Relaxed structures from a DFT study of these cases:
- the reaction O-H* + MoO2Cl2 → O-MoO2Cl* + HCl at a full inhibitor layer of bis(dimethylamino)dimethylsilane (bound by SiMe2(NMe2)2 + H* → SiC4H12N* + C2H7N; 2.3 per nm²), less one molecule per cell, on hydroxylated monoclinic ZrO2(-111), with 4.5 bridging OH per nm²
- MoO2Cl2 adsorbed on a full inhibitor layer of bis(dimethylamino)dimethylsilane (bound by SiMe2(NMe2)2 + H* → SiC4H12N* + C2H7N; 2.3 per nm²), less one molecule per cell, on hydroxylated monoclinic ZrO2(-111), with 4.5 bridging OH per nm²
- the reaction O-[C4H12NSi]* + MoO2Cl2 → O-MoOCl2(O[C4H12NSi])* at a full inhibitor layer of bis(dimethylamino)dimethylsilane (bound by SiMe2(NMe2)2 + H* → SiC4H12N* + C2H7N; 2.3 per nm²), less one molecule per cell, on hydroxylated monoclinic ZrO2(-111), with 4.5 bridging OH per nm²
- the reaction O-[C4H12NSi]* + MoO2Cl2 → O-MoOCl2(O[C4H12NSi])* at a full inhibitor layer of bis(dimethylamino)dimethylsilane (bound by SiMe2(NMe2)2 + H* → SiC4H12N* + C2H7N; 2.3 per nm²) on hydroxylated monoclinic ZrO2(-111), with 4.5 bridging OH per nm²
- MoO2Cl2 adsorbed on a full inhibitor layer of bis(dimethylamino)dimethylsilane (bound by SiMe2(NMe2)2 + H* → SiC4H12N* + C2H7N; 2.3 per nm²) on hydroxylated monoclinic ZrO2(-111), with 4.5 bridging OH per nm²
- the reaction O-H* + MoO2Cl2 → O-MoO2Cl* + HCl at a full inhibitor layer of bis(dimethylamino)dimethylsilane (bound by SiMe2(NMe2)2 + H* → SiC4H12N* + C2H7N; 2.3 per nm²) on hydroxylated monoclinic ZrO2(-111), with 4.5 bridging OH per nm²

They can include metastable forms and reference structures, such as a clean host or a free molecule. Learned potentials proposed many of the starting structures, and made any amorphous part.

A slab (C12Cl2H45MoN3O80Si3Zr36), relaxed in r2SCAN+rVV10 with the first 45 atoms held:
182
Lattice="11.9703 0 0 -4.9808 11.1149 0 0 0 30" pbc="T T F"
H 0.136 2.003 6.001
H 6.455 5.707 6.001
H 0.808 9.414 6
H 7.439 2.711 6.131
H 1.79 6.416 6.131
H -3.862 10.115 6.135
O -0.314 2.757 6.399
O 6.005 6.461 6.4
O 0.357 10.167 6.4
O 7.946 3.331 6.665
O 2.297 7.037 6.664
O -3.355 10.739 6.665
O 10.665 0.424 7.316
O 5.014 4.129 7.315
O -0.636 7.834 7.316
O 4.149 0.677 7.63
O 8.146 0.699 7.563
Zr 9.684 2.355 7.648
O -1.501 4.382 7.631
O 2.496 4.404 7.561
Zr 4.033 6.059 7.648
O -3.155 8.109 7.562
O 4.819 8.087 7.63
Zr -1.617 9.764 7.648
Zr 3.741 2.632 8.046
Zr -1.91 6.337 8.046
Zr 4.411 10.042 8.046
Zr 6.226 0.108 8.101
Zr 0.575 3.813 8.1
Zr 6.894 7.518 8.101
O 1.751 2.014 8.175
O 8.07 5.719 8.178
O 2.42 9.424 8.178
Zr 0.501 0.4 8.405
Zr 6.821 4.106 8.405
Zr 1.17 7.811 8.405
O 5.89 2.14 8.743
O 0.24 5.845 8.743
O 6.559 9.55 8.743
O -0.659 2.231 9.026
O 5.661 5.936 9.027
O 0.01 9.641 9.027
O 8.57 3.07 9.241
O 2.919 6.775 9.241
O -2.731 10.48 9.241
O 3.785 2.995 10.002
O -1.846 6.72 9.972
O 4.466 10.412 9.988
O 6.671 0.19 10.313
O 1.035 3.88 10.319
O 7.34 7.596 10.306
O 0.253 0.324 10.538
O 6.561 4.011 10.543
O 0.918 7.724 10.545
Zr -0.079 5.729 10.84
Zr 5.535 2.042 10.869
Zr 6.226 9.442 10.854
O -1.397 4.164 11.044
O 4.239 0.471 11.077
O 4.923 7.883 11.077
Zr -0.27 2.331 11.152
Zr 6.04 6.031 11.165
Zr 0.405 9.738 11.164
Zr 8.625 3.543 11.257
Zr 2.969 7.25 11.276
Zr -2.684 10.95 11.271
O 9.739 1.732 11.394
O 4.079 5.44 11.384
O -1.556 9.143 11.422
Zr -2.879 7.572 11.546
Zr 8.429 0.155 11.563
Zr 2.793 3.866 11.618
O 1.793 1.857 11.92
O 8.118 5.564 11.855
O 2.483 9.276 11.883
O 7.294 1.976 12.098
O 1.656 5.685 12.087
O -4.008 9.405 12.077
O -1.13 6.594 12.396
O 5.263 10.415 12.441
O 4.582 2.996 12.482
O -0.237 2.76 13.194
O 6.056 6.373 13.189
O 0.468 10.224 13.159
O 8.927 3.587 13.436
O 3.343 7.341 13.479
O -2.405 11.03 13.501
O -3.199 7.456 13.629
O 8.138 0.039 13.67
O 2.453 3.77 13.733
Zr 1.517 1.755 14.049
Zr 7.823 5.448 13.989
O 0.878 7.606 14.049
Zr 2.189 9.157 14.036
Zr 7.702 2.004 14.281
Zr 2.084 5.806 14.341
Zr -1.075 7.013 14.32
Zr -3.598 9.39 14.363
Zr 5.228 10.696 14.4
O 5.712 1.447 14.514
Zr 4.586 3.294 14.49
O 6.641 3.835 14.523
O 6.357 8.881 14.509
O 0.264 0.158 14.558
Zr -1.281 3.597 14.74
O 0.134 5.225 14.74
Zr -0.626 10.985 14.712
Zr 5.051 7.266 14.83
O -1.472 9.006 14.792
O 9.714 1.679 15.006
O 4.151 5.288 14.974
O -2.328 5.43 14.981
O 3.298 1.755 15.129
O 3.967 9.188 15.138
O 6.926 6.455 15.625
O 0.447 2.684 15.717
O 1.079 10.001 15.698
H 7.459 7.17 16.032
H 0.969 3.35 16.175
O 2.225 6.717 16.188
O 7.451 1.398 16.447
O -3.585 8.707 16.352
H 1.636 10.44 16.356
H 0.917 0.281 16.883
H -0.21 8.127 16.931
O 5.537 3.079 16.973
H 2.07 1.595 17.14
H -2.199 6.168 17.099
N -2.05 10.797 17.123
H 3.058 4.011 17.166
H 0.156 5.224 17.201
H 8.406 5.104 17.308
N 4.708 7.179 17.317
C 1.807 0.58 17.43
H 11.214 1.37 17.412
H 9.583 0.703 17.495
N -1.665 4.175 17.522
H 5.762 9.005 17.478
Si -2.511 9.114 17.502
H 3.995 9.184 17.469
H 4.27 1.21 17.562
H 5.808 5.389 17.628
Si 3.044 6.485 17.561
C 9.4 5.335 17.68
H -0.036 10.668 17.701
Mo 6.672 2.132 17.849
C -0.891 8.217 17.781
C 4.817 8.572 17.826
C 4.076 0.173 17.876
C -0.305 4.564 17.942
C 3.104 4.676 18.033
H 6.672 6.88 18.035
C 10.35 1.229 18.063
H 0.316 3.673 18.057
C 5.705 6.377 18.067
H -1.031 7.246 18.245
H 1.587 0.579 18.507
O 8.085 3.105 18.462
H -0.347 8.808 18.526
Si 9.739 2.889 18.594
H 3.98 4.376 18.606
H 2.24 4.47 18.67
H 9.325 5.642 18.734
H 2.117 8.433 18.831
Cl 2.133 11.076 18.849
H 10.63 0.618 18.925
H -0.313 5.086 18.908
H 4.821 8.586 18.922
H 3.901 0.218 18.959
C 2.281 7.371 19.007
H 5.41 6.282 19.121
H 7.606 9.531 19.128
H 1.315 6.918 19.239
C -3.384 9.053 19.156
H -3.537 8.012 19.455
Cl 5.445 2.431 19.885
H 2.908 7.269 19.899
H -2.794 9.528 19.946
C 10.123 3.234 20.375
H -0.792 3.06 20.599
H 9.869 4.252 20.677
H 9.535 2.549 20.992

A slab (C12Cl2H45MoN3O80Si3Zr36), relaxed in r2SCAN+rVV10 with the first 45 atoms held:
182
Lattice="11.9703 0 0 -4.9808 11.1149 0 0 0 30" pbc="T T F"
H 0.136 2.003 6.001
H 6.455 5.707 6.001
H 0.808 9.414 6
H 7.439 2.711 6.131
H 1.79 6.416 6.131
H -3.862 10.115 6.135
O -0.314 2.757 6.399
O 6.005 6.461 6.4
O 0.357 10.167 6.4
O 7.946 3.331 6.665
O 2.297 7.037 6.664
O -3.355 10.739 6.665
O 10.665 0.424 7.316
O 5.014 4.129 7.315
O -0.636 7.834 7.316
O 4.149 0.677 7.63
O 8.146 0.699 7.563
Zr 9.684 2.355 7.648
O -1.501 4.382 7.631
O 2.496 4.404 7.561
Zr 4.033 6.059 7.648
O -3.155 8.109 7.562
O 4.819 8.087 7.63
Zr -1.617 9.764 7.648
Zr 3.741 2.632 8.046
Zr -1.91 6.337 8.046
Zr 4.411 10.042 8.046
Zr 6.226 0.108 8.101
Zr 0.575 3.813 8.1
Zr 6.894 7.518 8.101
O 1.751 2.014 8.175
O 8.07 5.719 8.178
O 2.42 9.424 8.178
Zr 0.501 0.4 8.405
Zr 6.821 4.106 8.405
Zr 1.17 7.811 8.405
O 5.89 2.14 8.743
O 0.24 5.845 8.743
O 6.559 9.55 8.743
O -0.659 2.231 9.026
O 5.661 5.936 9.027
O 0.01 9.641 9.027
O 8.57 3.07 9.241
O 2.919 6.775 9.241
O -2.731 10.48 9.241
O 3.792 2.994 9.993
O -1.848 6.716 9.974
O 4.459 10.409 9.993
O 6.679 0.19 10.317
O 1.027 3.881 10.312
O 7.337 7.592 10.31
O 0.247 0.321 10.539
O 6.564 4.008 10.544
O 0.917 7.728 10.545
Zr -0.086 5.731 10.842
Zr 5.555 2.03 10.854
Zr 6.216 9.444 10.856
O 4.245 0.471 11.07
O -1.399 4.162 11.062
O 4.927 7.877 11.098
Zr -0.274 2.328 11.155
Zr 6.045 6.027 11.168
Zr 0.405 9.739 11.173
Zr 8.621 3.535 11.27
Zr 2.967 7.249 11.278
Zr -2.68 10.951 11.262
O 9.733 1.731 11.393
O 4.08 5.438 11.381
O -1.556 9.143 11.42
Zr -2.877 7.566 11.55
Zr 8.428 0.158 11.588
Zr 2.781 3.873 11.585
O 1.799 1.861 11.89
O 8.123 5.554 11.864
O 2.481 9.273 11.896
O 7.291 1.977 12.126
O 1.654 5.691 12.067
O -4.005 9.404 12.065
O 4.593 2.991 12.446
O -1.122 6.609 12.401
O 5.248 10.413 12.447
O -0.238 2.73 13.197
O 6.056 6.328 13.2
O 0.471 10.227 13.171
O 8.918 3.595 13.475
O 3.332 7.327 13.494
O -2.402 11.042 13.49
O -3.206 7.439 13.63
O 8.133 0.037 13.703
O 2.453 3.763 13.69
Zr 1.521 1.752 14.02
Zr 7.838 5.443 14.009
O 0.886 7.592 14.123
Zr 2.19 9.157 14.05
Zr 2.081 5.784 14.345
Zr -1.08 7.011 14.334
Zr -3.615 9.406 14.317
Zr 7.709 2.006 14.366
Zr 4.588 3.289 14.405
Zr 5.218 10.68 14.417
O 0.257 0.157 14.524
O 6.341 8.867 14.461
O 5.729 1.458 14.594
O 6.636 3.839 14.618
O 0.125 5.192 14.667
Zr -0.621 10.986 14.741
Zr -1.269 3.586 14.766
Zr 5.062 7.243 14.829
O -1.512 9.015 14.761
O 4.159 5.258 14.934
O 9.732 1.663 14.982
O -2.318 5.438 15.047
O 3.314 1.766 15.099
O 3.962 9.155 15.167
O 6.965 6.504 15.619
O 0.507 2.665 15.709
O 1.061 9.987 15.682
H 7.475 7.241 16.008
H 1.063 3.295 16.178
O 2.194 6.5 16.267
O -3.645 8.89 16.339
H 1.556 10.207 16.492
O 7.576 1.534 16.585
H 1.291 0.48 16.692
H 11.367 0.799 16.766
H -0.148 8.292 16.811
H -1.356 6.979 16.916
H -0.134 5.307 17.026
H 3.479 3.765 17.053
N -1.8 10.763 17.141
H 9.72 0.26 17.213
H 8.272 4.206 17.229
H 9.3 5.612 17.224
H 2.492 1.635 17.279
N 4.749 6.937 17.298
C 2.105 0.625 17.394
N -1.604 3.797 17.398
C -1.012 7.918 17.364
Si -2.452 9.112 17.415
H 5.86 5.132 17.479
H 5.892 8.689 17.546
H 4.141 8.959 17.476
C 10.658 0.678 17.582
Si 3.106 6.21 17.569
H 4.756 0.897 17.738
C 9.166 4.638 17.678
C -0.407 4.584 17.793
H 0.442 3.922 17.944
C 3.261 4.378 17.93
C 4.914 8.299 17.852
C 5.757 6.089 17.978
H 6.723 6.593 17.97
O 6.092 3.029 18.125
H 0.013 10.287 18.126
C -0.719 11.085 18.073
Mo 7.168 1.74 18.298
H 2.309 4.037 18.346
H 6.091 11.1 18.321
H 1.714 0.516 18.414
Si 10.33 2.304 18.409
H -0.675 7.643 18.368
Cl 2.458 10.436 18.395
H 4.019 4.14 18.676
H -0.58 5.115 18.735
H 8.998 4.758 18.754
H 4.877 8.292 18.949
O 8.771 2.306 18.993
H 5.475 5.923 19.026
H 2.104 7.998 19.012
H 3.892 0.176 19.084
C 2.367 6.946 19.11
C -3.185 9.005 19.131
H -4.116 9.567 19.233
H -3.417 7.957 19.35
H 1.456 6.393 19.358
H 0.491 2.383 19.701
C -0.575 2.474 19.92
H -2.49 9.345 19.903
H 3.043 6.845 19.965
Cl 6.175 1.28 20.43
H -0.736 3.411 20.455
H 11.128 1.656 20.595

A slab (C8Cl2H34MoN2O80Si2Zr36), relaxed in r2SCAN+rVV10 with the first 45 atoms held:
165
Lattice="11.9703 0 0 -4.9808 11.1149 0 0 0 30" pbc="T T F"
H 0.136 2.003 6.001
H 6.455 5.707 6.001
H 0.808 9.414 6
H 7.439 2.711 6.131
H 1.79 6.416 6.131
H -3.862 10.115 6.135
O -0.314 2.757 6.399
O 6.005 6.461 6.4
O 0.357 10.167 6.4
O 7.946 3.331 6.665
O 2.297 7.037 6.664
O -3.355 10.739 6.665
O 10.665 0.424 7.316
O 5.014 4.129 7.315
O -0.636 7.834 7.316
O 4.149 0.677 7.63
O 8.146 0.699 7.563
Zr 9.684 2.355 7.648
O -1.501 4.382 7.631
O 2.496 4.404 7.561
Zr 4.033 6.059 7.648
O -3.155 8.109 7.562
O 4.819 8.087 7.63
Zr -1.617 9.764 7.648
Zr 3.741 2.632 8.046
Zr -1.91 6.337 8.046
Zr 4.411 10.042 8.046
Zr 6.226 0.108 8.101
Zr 0.575 3.813 8.1
Zr 6.894 7.518 8.101
O 1.751 2.014 8.175
O 8.07 5.719 8.178
O 2.42 9.424 8.178
Zr 0.501 0.4 8.405
Zr 6.821 4.106 8.405
Zr 1.17 7.811 8.405
O 5.89 2.14 8.743
O 0.24 5.845 8.743
O 6.559 9.55 8.743
O -0.659 2.231 9.026
O 5.661 5.936 9.027
O 0.01 9.641 9.027
O 8.57 3.07 9.241
O 2.919 6.775 9.241
O -2.731 10.48 9.241
O 3.787 2.988 9.982
O -1.868 6.701 9.994
O 4.46 10.395 9.989
O 6.666 0.165 10.306
O 1.021 3.874 10.314
O 7.353 7.596 10.323
O 0.252 0.303 10.543
O 6.575 4.03 10.541
O 0.915 7.733 10.535
Zr 5.556 2.03 10.844
Zr -0.108 5.738 10.864
Zr 6.23 9.434 10.852
O 4.257 0.464 11.129
O -1.396 4.164 11.098
O 4.918 7.884 11.081
Zr -0.266 2.315 11.159
Zr 6.052 6.042 11.157
Zr 0.398 9.729 11.165
Zr 8.62 3.53 11.271
Zr 2.961 7.252 11.268
Zr -2.681 10.934 11.273
O 9.736 1.721 11.374
O 4.084 5.454 11.387
O -1.574 9.14 11.377
Zr 8.426 0.157 11.566
Zr 2.776 3.881 11.557
Zr -2.848 7.56 11.61
O 1.821 1.825 11.905
O 8.131 5.567 11.912
O 2.449 9.27 11.909
O 7.292 1.969 12.051
O 1.647 5.707 12.058
O -4.009 9.388 12.126
O 4.596 3.03 12.397
O -1.062 6.693 12.445
O 5.252 10.388 12.433
O -0.229 2.671 13.175
O 6.1 6.459 13.176
O 0.365 10.033 13.224
O 8.889 3.555 13.457
O 3.246 7.333 13.497
O -2.364 10.954 13.55
O 2.442 3.761 13.629
O 8.093 0.024 13.663
O -3.107 7.494 13.748
Zr 1.505 1.749 14.043
Zr 7.805 5.431 14.03
Zr 2.148 9.154 14.059
Zr 4.571 3.339 14.345
O 5.71 1.483 14.429
Zr 7.719 1.993 14.353
Zr 2.051 5.704 14.35
Zr -3.639 9.428 14.379
Zr 5.218 10.692 14.384
O 0.277 0.143 14.546
O 6.606 3.86 14.533
O 0.048 5.122 14.46
Zr -1.061 6.883 14.479
O 0.941 7.541 14.572
O 6.383 8.88 14.564
Zr -1.297 3.529 14.748
Zr -0.57 11.099 14.747
O 9.825 1.581 14.807
O 4.173 5.333 14.788
Zr 5.012 7.276 14.763
O 3.324 1.839 15.008
O -2.374 5.34 15.013
O 3.97 9.159 15.109
O -1.441 9.029 15.244
O 0.513 2.727 15.696
O 6.799 6.406 15.706
O 1.182 10.217 15.69
H 1.036 3.437 16.111
H 7.368 7.076 16.123
H 1.692 10.859 16.208
O 2.056 5.211 16.345
O 7.727 1.62 16.375
O -3.595 8.802 16.447
O -1.219 6.963 16.724
H 11.125 0.657 16.842
H 5.429 4.289 16.794
H 7.865 4.283 16.952
H 2.085 7.863 16.96
H 4.814 10.576 17.032
H 4.131 3.081 17.104
H 7.719 9.06 17.102
Cl 3.212 0.058 17.16
N 9.756 3.332 17.195
N 4.018 6.989 17.2
Mo -1.503 8.617 17.209
H 9.204 5.375 17.338
H 3.37 9.006 17.345
C 10.24 0.386 17.424
C 4.568 4.038 17.42
Si 3.243 5.364 17.443
Si 8.934 1.743 17.456
C 8.776 4.396 17.541
C 2.992 8.007 17.548
H -0.54 4.468 17.828
H 5.62 8.177 17.909
H -0.329 2.713 17.96
H 5.925 6.432 17.955
O -0.049 8.992 17.959
C -1.04 3.527 18.08
C 5.168 7.198 18.106
H 10.572 0.142 18.437
H 4.951 3.853 18.428
H 8.513 4.341 18.604
H 2.721 7.943 18.607
H -1.349 3.588 19.131
C 2.441 5.315 19.128
C 8.166 1.706 19.155
H 7.291 2.354 19.221
H 1.552 5.947 19.173
H 4.854 7.199 19.158
Cl -2.741 8.379 19.166
H 2.123 4.286 19.324
H 7.825 0.686 19.359
H 3.112 5.601 19.941
H 8.863 1.979 19.951

A slab (C8Cl2H34MoN2O80Si2Zr36), relaxed in r2SCAN+rVV10 with the first 45 atoms held:
165
Lattice="11.9703 0 0 -4.9808 11.1149 0 0 0 30" pbc="T T F"
H 0.136 2.003 6.001
H 6.455 5.707 6.001
H 0.808 9.414 6
H 7.439 2.711 6.131
H 1.79 6.416 6.131
H -3.862 10.115 6.135
O -0.314 2.757 6.399
O 6.005 6.461 6.4
O 0.357 10.167 6.4
O 7.946 3.331 6.665
O 2.297 7.037 6.664
O -3.355 10.739 6.665
O 10.665 0.424 7.316
O 5.014 4.129 7.315
O -0.636 7.834 7.316
O 4.149 0.677 7.63
O 8.146 0.699 7.563
Zr 9.684 2.355 7.648
O -1.501 4.382 7.631
O 2.496 4.404 7.561
Zr 4.033 6.059 7.648
O -3.155 8.109 7.562
O 4.819 8.087 7.63
Zr -1.617 9.764 7.648
Zr 3.741 2.632 8.046
Zr -1.91 6.337 8.046
Zr 4.411 10.042 8.046
Zr 6.226 0.108 8.101
Zr 0.575 3.813 8.1
Zr 6.894 7.518 8.101
O 1.751 2.014 8.175
O 8.07 5.719 8.178
O 2.42 9.424 8.178
Zr 0.501 0.4 8.405
Zr 6.821 4.106 8.405
Zr 1.17 7.811 8.405
O 5.89 2.14 8.743
O 0.24 5.845 8.743
O 6.559 9.55 8.743
O -0.659 2.231 9.026
O 5.661 5.936 9.027
O 0.01 9.641 9.027
O 8.57 3.07 9.241
O 2.919 6.775 9.241
O -2.731 10.48 9.241
O 3.792 3 9.98
O -1.859 6.701 9.992
O 4.461 10.403 9.991
O 6.67 0.169 10.312
O 1.022 3.881 10.31
O 7.352 7.6 10.32
O 0.25 0.307 10.543
O 6.568 4.026 10.54
O 0.915 7.729 10.54
Zr 5.561 2.034 10.848
Zr 6.216 9.438 10.845
Zr -0.101 5.735 10.865
O 4.256 0.465 11.095
O -1.397 4.165 11.092
O 4.915 7.882 11.069
Zr -0.268 2.323 11.165
Zr 6.052 6.039 11.158
Zr 0.4 9.731 11.168
Zr 8.619 3.526 11.272
Zr 2.963 7.247 11.27
Zr -2.672 10.957 11.26
O 9.739 1.721 11.387
O 4.09 5.447 11.4
O -1.575 9.145 11.398
Zr 8.424 0.162 11.582
Zr 2.777 3.872 11.561
Zr -2.845 7.55 11.592
O 1.81 1.849 11.886
O 8.131 5.556 11.89
O 2.462 9.269 11.901
O 7.297 1.978 12.053
O 1.648 5.695 12.068
O -4.012 9.394 12.111
O 4.565 2.983 12.412
O 5.252 10.379 12.445
O -1.065 6.682 12.451
O -0.231 2.69 13.186
O 6.115 6.487 13.168
O 0.402 10.072 13.213
O 8.917 3.583 13.482
O 3.255 7.329 13.493
O -2.369 11.017 13.495
O 2.447 3.745 13.65
O 8.101 0.041 13.681
O -3.15 7.46 13.708
Zr 1.51 1.758 14.04
Zr 7.826 5.438 14.015
Zr 2.167 9.146 14.051
Zr -3.65 9.446 14.252
Zr 7.715 2.026 14.387
Zr 4.557 3.317 14.366
O 6.574 3.885 14.416
Zr 2.053 5.702 14.356
Zr 5.213 10.7 14.399
O 0.274 0.152 14.524
O 5.712 1.493 14.477
O 0.049 5.131 14.507
Zr -1.07 6.904 14.481
O 0.941 7.534 14.528
O 6.392 8.884 14.607
O 9.827 1.584 14.844
Zr -1.286 3.543 14.783
O 4.178 5.328 14.775
Zr 5.025 7.27 14.756
Zr -0.574 11.095 14.752
O 3.298 1.797 15.1
O -2.367 5.386 15.08
O -1.602 9.046 15.051
O 3.975 9.145 15.109
O 0.526 2.716 15.701
O 6.807 6.371 15.705
O 1.177 10.141 15.661
H 1.055 3.414 16.126
H 7.374 7.01 16.157
O 7.762 2.076 16.404
O 2.096 5.217 16.358
O -3.575 9.001 16.426
H 1.235 9.98 16.611
H 5.494 4.237 16.745
O -1.081 7.381 16.725
O -1.252 10.71 16.773
H 10.97 0.641 16.922
H 2.166 7.799 16.993
H 4.507 10.743 17.026
H 4.181 3.04 17.052
Mo -1.647 9 17.112
H 7.731 9.147 17.11
H 8.196 4.633 17.172
N 4.105 6.953 17.197
N 9.959 3.445 17.299
C 4.627 3.993 17.368
Si 3.314 5.331 17.427
H 3.448 8.965 17.358
C 10.044 0.461 17.476
Si 8.929 1.979 17.52
H -2.29 5.541 17.499
C 3.081 7.962 17.564
C 9.143 4.619 17.712
H -0.202 4.333 17.946
H 5.715 8.125 17.913
H -0.2 2.563 17.978
H 6.002 6.374 17.957
C 5.254 7.149 18.106
C -0.807 3.446 18.161
H 5.015 3.793 18.371
H 10.311 0.135 18.485
H 2.828 7.891 18.626
Cl 0.181 9.132 18.642
H 8.937 4.576 18.787
C 2.556 5.269 19.132
Cl -2.936 8.801 19.063
C 8.127 2.006 19.203
H -1.086 3.483 19.221
H 1.679 5.914 19.216
H 4.935 7.151 19.155
H 7.372 2.788 19.283
H 2.228 4.242 19.323
H 7.62 1.049 19.361
H 3.256 5.531 19.929
H 8.845 2.132 20.017

A slab (C8H34N2O78Si2Zr36), relaxed in r2SCAN+rVV10 with the first 45 atoms held:
160
Lattice="11.9703 0 0 -4.9808 11.1149 0 0 0 27.5" pbc="T T F"
H 0.136 2.003 6.001
H 6.455 5.707 6.001
H 0.808 9.414 6
H 7.439 2.711 6.131
H 1.79 6.416 6.131
H -3.862 10.115 6.135
O -0.314 2.757 6.399
O 6.005 6.461 6.4
O 0.357 10.167 6.4
O 7.946 3.331 6.665
O 2.297 7.037 6.664
O -3.355 10.739 6.665
O 10.665 0.424 7.316
O 5.014 4.129 7.315
O -0.636 7.834 7.316
O 4.149 0.677 7.63
O 8.146 0.699 7.563
Zr 9.684 2.355 7.648
O -1.501 4.382 7.631
O 2.496 4.404 7.561
Zr 4.033 6.059 7.648
O -3.155 8.109 7.562
O 4.819 8.087 7.63
Zr -1.617 9.764 7.647
Zr 3.741 2.632 8.046
Zr -1.91 6.337 8.046
Zr 4.411 10.042 8.046
Zr 6.226 0.108 8.101
Zr 0.575 3.813 8.1
Zr 6.894 7.518 8.101
O 1.751 2.014 8.175
O 8.07 5.719 8.178
O 2.42 9.424 8.178
Zr 0.501 0.4 8.405
Zr 6.821 4.106 8.405
Zr 1.17 7.811 8.405
O 5.89 2.14 8.743
O 0.24 5.845 8.743
O 6.559 9.55 8.743
O -0.659 2.231 9.026
O 5.661 5.936 9.027
O 0.01 9.641 9.027
O 8.57 3.07 9.241
O 2.919 6.775 9.241
O -2.731 10.48 9.241
O 3.789 2.994 9.992
O -1.861 6.699 9.992
O 4.456 10.405 9.986
O 6.674 0.174 10.307
O 1.024 3.882 10.316
O 7.342 7.583 10.309
O 0.247 0.318 10.538
O 6.57 4.023 10.542
O 0.919 7.72 10.535
Zr 6.228 9.436 10.849
Zr 5.552 2.029 10.854
Zr -0.098 5.734 10.856
O 4.258 0.465 11.103
O -1.397 4.175 11.102
O 4.922 7.874 11.099
Zr 0.406 9.724 11.129
Zr -0.266 2.324 11.168
Zr 6.052 6.029 11.165
Zr 8.617 3.54 11.271
Zr 2.97 7.236 11.272
Zr -2.691 10.944 11.273
O 9.734 1.737 11.394
O 4.084 5.436 11.395
O -1.562 9.145 11.384
Zr 8.428 0.162 11.573
Zr 2.778 3.859 11.586
Zr -2.875 7.58 11.583
O 1.807 1.847 11.903
O 8.127 5.563 11.904
O 2.471 9.254 11.9
O 7.3 1.987 12.07
O 1.647 5.684 12.085
O -4.009 9.393 12.064
O 4.582 2.992 12.439
O -1.058 6.72 12.438
O 5.246 10.404 12.418
O -0.223 2.706 13.188
O 6.09 6.405 13.192
O 0.44 10.089 13.159
O 8.907 3.626 13.503
O 3.254 7.319 13.507
O -2.393 11.006 13.482
O 8.095 0.023 13.672
O 2.459 3.714 13.692
O -3.183 7.462 13.688
Zr 7.824 5.457 14.05
Zr 1.507 1.735 14.061
Zr 2.186 9.147 14.057
Zr 7.712 2.007 14.36
Zr 4.564 3.264 14.404
Zr 2.051 5.696 14.368
Zr -1.083 7.005 14.399
Zr -3.594 9.415 14.422
Zr 5.233 10.692 14.371
O 0.266 0.153 14.526
O 5.711 1.446 14.455
O 0.048 5.163 14.494
O 6.351 8.859 14.496
O 6.597 3.856 14.557
O 0.95 7.564 14.572
Zr -0.586 10.958 14.642
O 9.819 1.604 14.807
Zr -1.285 3.58 14.753
O 4.167 5.297 14.823
Zr 5.026 7.271 14.757
O -1.498 9.034 14.955
O -2.339 5.475 15.113
O 3.964 9.162 15.127
O 3.31 1.693 15.154
O 0.498 2.728 15.72
O 6.816 6.44 15.73
O 1.124 10.164 15.729
H 1.029 3.437 16.125
H 7.359 7.141 16.133
H 1.649 10.886 16.118
O 7.717 1.609 16.388
O 2.038 5.253 16.389
O -3.72 9.144 16.434
H 11.136 0.673 16.814
H 5.425 4.292 16.821
H 7.429 9.417 16.852
H 7.861 4.295 16.972
H 2.122 7.914 16.99
H 4.836 10.58 17.011
H 4.112 3.097 17.11
N 9.748 3.338 17.212
N 4.033 7 17.234
C 10.26 0.391 17.405
Si 8.941 1.734 17.443
C 4.56 4.045 17.443
H 9.189 5.378 17.389
H 3.426 9.027 17.383
Si 3.247 5.385 17.459
C 8.766 4.391 17.573
C 3.029 8.035 17.584
H -0.533 4.451 17.85
H 5.667 8.154 17.928
H -0.346 2.698 17.972
H 5.93 6.406 17.973
C -1.05 3.517 18.098
C 5.191 7.188 18.132
H 10.601 0.145 18.415
H 4.933 3.846 18.452
H 8.492 4.315 18.632
H 2.761 7.971 18.646
C 8.195 1.676 19.157
H 7.312 2.311 19.239
H -1.358 3.577 19.15
C 2.47 5.326 19.162
H 1.586 5.961 19.233
H 4.883 7.194 19.186
H 7.875 0.649 19.358
H 2.149 4.297 19.354
H 8.898 1.954 19.945
H 3.158 5.6 19.965
